Relaxed structures: P4/nmm SmSF(001) on Fd-3m Ge(100)

5 cells of SmSF(001) on 5 of Ge(100), with [1-20] along [01-3]; the film is strained by +3.5% and +3.5% in the plane and −2.9% along its normal. The learned potential PET-MAD placed the film on the substrate, for up to three pairs of terminations. DFT then relaxed up to 6 Å on each side of the interface, with the rest of the substrate held and the rest of the film rigid, and the same atoms of each slab alone.

The interface (30 F, 80 Ge, 10 H, 30 S and 30 Sm atoms), relaxed in r2SCAN+rVV10:
180
Lattice="4.0008 8.0016 0 -8.0016 4.0008 0 0 0 56" pbc="T T F"
H -2.807 2.016 7.061
H -1.188 2.007 7.066
H -6.807 6.016 7.061
H -5.189 6.008 7.066
H -2.807 6.016 7.061
H -1.188 6.008 7.066
H 1.194 6.016 7.061
H 2.812 6.008 7.066
H -2.807 10.017 7.061
H -1.188 10.009 7.066
Ge -3.996 2.009 8.005
Ge 0.005 2.009 8.005
Ge -3.996 6.01 8.005
Ge 0.005 6.01 8.005
Ge -3.996 10.011 8.005
Ge 0.003 0.008 9.383
Ge -3.997 4.009 9.383
Ge 0.003 4.009 9.383
Ge -3.997 8.01 9.383
Ge 0.003 8.01 9.383
Ge -5.998 4.005 10.791
Ge -1.997 4.005 10.791
Ge 2.004 4.005 10.791
Ge -1.997 8.006 10.791
Ge 2.004 8.006 10.791
Ge -1.999 2.005 12.213
Ge -6 6.005 12.213
Ge -1.999 6.005 12.213
Ge 2.001 6.005 12.213
Ge -2 10.006 12.213
Ge -4.001 2 13.629
Ge 0 2 13.629
Ge -4.001 6.001 13.629
Ge 0 6.001 13.629
Ge -4.001 10.002 13.629
Ge 0 0 15.044
Ge -4.001 4.001 15.044
Ge 0 4.001 15.044
Ge -4.001 8.002 15.044
Ge 0 8.002 15.044
Ge -6.001 4.001 16.458
Ge -2 4.001 16.458
Ge 2 4.001 16.458
Ge -2 8.002 16.458
Ge 2 8.002 16.458
Ge -2 2 17.873
Ge -6.001 6.001 17.873
Ge -2 6.001 17.873
Ge 2 6.001 17.873
Ge -2 10.002 17.873
Ge -4.001 2 19.287
Ge 0 2 19.287
Ge -4.001 6.001 19.287
Ge 0 6.001 19.287
Ge -4.001 10.002 19.287
Ge 0 0 20.702
Ge -4.001 4.001 20.702
Ge 0 4.001 20.702
Ge -4.001 8.002 20.702
Ge 0 8.002 20.702
Ge -6.001 4.001 22.116
Ge -2 4.001 22.116
Ge 2 4.001 22.116
Ge -2 8.002 22.116
Ge 2 8.002 22.116
Ge -2 2 23.531
Ge -6.001 6.001 23.531
Ge -2 6.001 23.531
Ge 2 6.001 23.531
Ge -2 10.002 23.531
Ge 0.011 2.107 24.927
Ge -4.005 5.979 24.944
Ge -0.007 9.891 24.924
Ge -4.007 10.028 24.942
Ge 0.001 6.001 24.979
Ge -3.983 3.889 26.246
Ge -0.008 0.112 26.264
Ge -4.003 8.011 26.351
Ge -0.001 4.047 26.465
Ge -0.06 7.949 26.463
Ge -5.992 3.916 27.619
Ge -2.084 3.974 27.77
Ge 2.033 8.091 27.761
Ge -5.957 8.037 27.929
Ge -2.099 7.951 27.9
Ge -5.188 5.885 28.851
Ge 3.023 6.148 28.907
Ge -1.618 2.038 29.233
Ge -2.684 5.864 29.197
Ge -2.461 10.076 29.153
S -3.377 2.152 31.037
S -5.872 5.539 31.116
S 2.813 6.905 31.194
S -0.178 4.704 31.292
S -2.691 7.892 31.606
Sm -0.682 1.922 32.057
Sm -2.988 5.114 32.068
Sm -2.267 10.608 32.084
Sm 0.13 7.423 32.18
Sm -5.504 8.246 32.207
F -4.651 3.838 33.492
F -7.464 4.272 33.488
F 0.957 3.017 33.613
F -1.88 3.424 33.574
F -4.353 6.588 33.639
F 1.765 8.625 33.553
F -0.936 9.121 33.602
F 1.349 5.881 33.659
F -1.422 6.221 33.671
F -3.943 9.548 33.663
Sm -3.452 2.275 35.102
Sm -0.262 4.641 35.111
Sm -5.868 5.422 35.103
Sm 2.93 7.081 35.126
Sm -2.681 7.861 35.052
S -0.667 1.855 35.907
S -3.068 5.055 35.907
S 0.133 7.456 35.907
S -5.468 8.256 35.907
S -2.268 10.656 35.907
S -3.467 2.254 37.901
S -0.267 4.654 37.901
S -5.868 5.454 37.901
S 2.934 7.055 37.901
S -2.667 7.855 37.901
Sm -0.667 1.853 38.715
Sm -3.067 5.054 38.715
Sm 0.134 7.454 38.715
Sm -5.468 8.254 38.715
Sm -2.267 10.655 38.715
F 0.933 3.053 40.231
F -1.868 3.454 40.232
F -4.668 3.853 40.231
F -7.47 4.254 40.232
F 1.332 5.854 40.232
F -1.467 6.254 40.231
F -4.269 6.655 40.232
F 1.733 8.654 40.231
F -1.068 9.055 40.232
F -3.868 9.454 40.231
Sm -3.468 2.255 41.748
Sm -0.267 4.655 41.748
Sm -5.868 5.456 41.748
Sm 2.934 7.056 41.748
Sm -2.667 7.856 41.748
S -0.667 1.855 42.562
S -3.068 5.055 42.562
S 0.133 7.456 42.562
S -5.468 8.256 42.562
S -2.268 10.656 42.562
S -3.467 2.254 44.556
S -0.267 4.654 44.556
S -5.868 5.454 44.556
S 2.934 7.055 44.556
S -2.667 7.855 44.556
Sm -0.67 1.852 45.316
Sm -3.07 5.052 45.316
Sm 0.13 7.453 45.316
Sm -5.471 8.253 45.316
Sm -2.27 10.654 45.316
F 0.935 3.053 46.774
F -1.869 3.452 46.774
F -4.666 3.853 46.774
F -7.47 4.252 46.774
F 1.332 5.852 46.774
F -1.466 6.253 46.774
F -4.269 6.652 46.774
F 1.735 8.654 46.774
F -1.069 9.053 46.774
F -3.866 9.454 46.774
Sm -3.47 2.248 48.212
Sm -0.269 4.648 48.212
Sm -5.87 5.448 48.212
Sm 2.932 7.049 48.212
Sm -2.669 7.849 48.212
S -0.67 1.852 49.097
S -3.07 5.053 49.097
S 0.131 7.453 49.097
S -5.471 8.253 49.097
S -2.27 10.654 49.097

The strained slab of P4/nmm SmSF(001) alone (30 F, 30 S and 30 Sm atoms), relaxed in r2SCAN+rVV10:
90
Lattice="4.0008 8.0016 0 -8.0016 4.0008 0 0 0 32" pbc="T T F"
S -3.518 2.271 6.998
S -0.323 4.652 6.997
S -5.912 5.472 6.997
S 2.884 7.064 7
S -2.709 7.865 6.999
Sm -0.712 1.868 7.886
Sm -3.11 5.047 7.882
Sm 0.086 7.458 7.894
Sm -5.509 8.245 7.89
Sm -2.315 10.657 7.891
F 0.887 3.06 9.383
F -1.914 3.457 9.385
F -4.717 3.861 9.383
F -7.512 4.26 9.383
F 1.284 5.858 9.382
F -1.511 6.26 9.383
F -4.314 6.663 9.383
F 1.683 8.663 9.383
F -1.112 9.06 9.383
F -3.913 9.461 9.384
Sm -3.511 2.255 10.871
Sm -0.31 4.66 10.871
Sm -5.914 5.454 10.87
Sm 2.89 7.058 10.87
Sm -2.714 7.856 10.871
S -0.713 1.859 11.68
S -3.114 5.059 11.68
S 0.087 7.46 11.68
S -5.514 8.26 11.68
S -2.313 10.66 11.68
S -3.513 2.258 13.674
S -0.313 4.658 13.674
S -5.914 5.458 13.674
S 2.888 7.059 13.674
S -2.713 7.859 13.674
Sm -0.712 1.857 14.488
Sm -3.113 5.058 14.488
Sm 0.088 7.458 14.488
Sm -5.513 8.258 14.488
Sm -2.313 10.659 14.488
F 0.887 3.057 16.004
F -1.914 3.458 16.004
F -4.714 3.857 16.004
F -7.515 4.258 16.004
F 1.287 5.858 16.004
F -1.513 6.258 16.004
F -4.315 6.659 16.004
F 1.687 8.658 16.004
F -1.114 9.059 16.004
F -3.914 9.458 16.004
Sm -3.513 2.259 17.52
Sm -0.313 4.66 17.52
Sm -5.914 5.46 17.52
Sm 2.888 7.06 17.52
Sm -2.713 7.86 17.52
S -0.713 1.859 18.334
S -3.114 5.059 18.334
S 0.087 7.46 18.334
S -5.514 8.26 18.334
S -2.313 10.66 18.334
S -3.513 2.258 20.328
S -0.313 4.658 20.328
S -5.914 5.458 20.328
S 2.888 7.059 20.328
S -2.713 7.859 20.328
Sm -0.716 1.856 21.089
Sm -3.116 5.056 21.089
Sm 0.085 7.457 21.089
Sm -5.516 8.257 21.089
Sm -2.316 10.658 21.089
F 0.889 3.057 22.546
F -1.915 3.456 22.547
F -4.712 3.857 22.546
F -7.516 4.256 22.547
F 1.286 5.856 22.547
F -1.512 6.257 22.546
F -4.315 6.657 22.547
F 1.689 8.658 22.546
F -1.114 9.057 22.547
F -3.912 9.458 22.546
Sm -3.515 2.252 23.985
Sm -0.315 4.652 23.985
Sm -5.916 5.452 23.985
Sm 2.886 7.053 23.985
Sm -2.715 7.853 23.985
S -0.715 1.856 24.869
S -3.116 5.057 24.869
S 0.085 7.457 24.869
S -5.516 8.257 24.869
S -2.316 10.658 24.869
